Relaxed structures from a DFT study of these cases:
- the sublimation Ga2Cl4H2(s) → Ga2Cl4H2(g); molecular crystal, 2 formula units per primitive cell
- the sublimation 1/2 Ga2Cl4H2(s) → GaCl2H(g); molecular crystal, 2 formula units per primitive cell
- gaseous Ga2Cl4H2 in the saturated vapor over solid Ga2Cl4H2; molecular crystal, 2 formula units per primitive cell
- gaseous GaCl2H in the saturated vapor over solid Ga2Cl4H2; molecular crystal, 2 formula units per primitive cell
- gaseous GaCl2H, the monomer of Ga2Cl4H2; 2 formula units per primitive cell

They can include metastable forms, forms that only their symmetry keeps from distorting, and reference structures, such as a clean host or a free molecule. Many lattices were held, and may come from another functional.

The crystal (Ga2Cl4H2), relaxed in rev-vdW-DF2 with the lattice free:
{"group": "C2/c", "cell": {"a": 6.183, "b": 11.895, "c": 9.772, "beta": 94.37}, "sites": [["Cl", "8f", 0.153, 0.1106, 0.9222], ["Cl", "8f", 0.2421, 0.3199, 0.6465], ["Ga", "8f", 0.1982, 0.1299, 0.5793], ["H", "8f", 0.1215, 0.4448, 0.354]]}

A free molecule (4 Cl, 2 Ga and 2 H atoms), relaxed in rev-vdW-DF2:
8
pbc="F F F"
H -1.465 -1.235 1.995
H 1.465 1.235 -1.995
Cl -1.982 1.984 1.504
Cl 1.982 -1.984 -1.504
Cl -1.199 -0.361 -1.104
Cl 1.199 0.361 1.104
Ga -1.132 0.044 1.215
Ga 1.132 -0.044 -1.215

A free molecule (2 Cl, 1 Ga and 1 H atoms), relaxed in rev-vdW-DF2:
4
pbc="F F F"
H 1.217 0.825 -0.909
Cl -0.742 -1.741 -0.747
Cl -0.611 0.825 1.757
Ga 0.135 0.092 -0.101
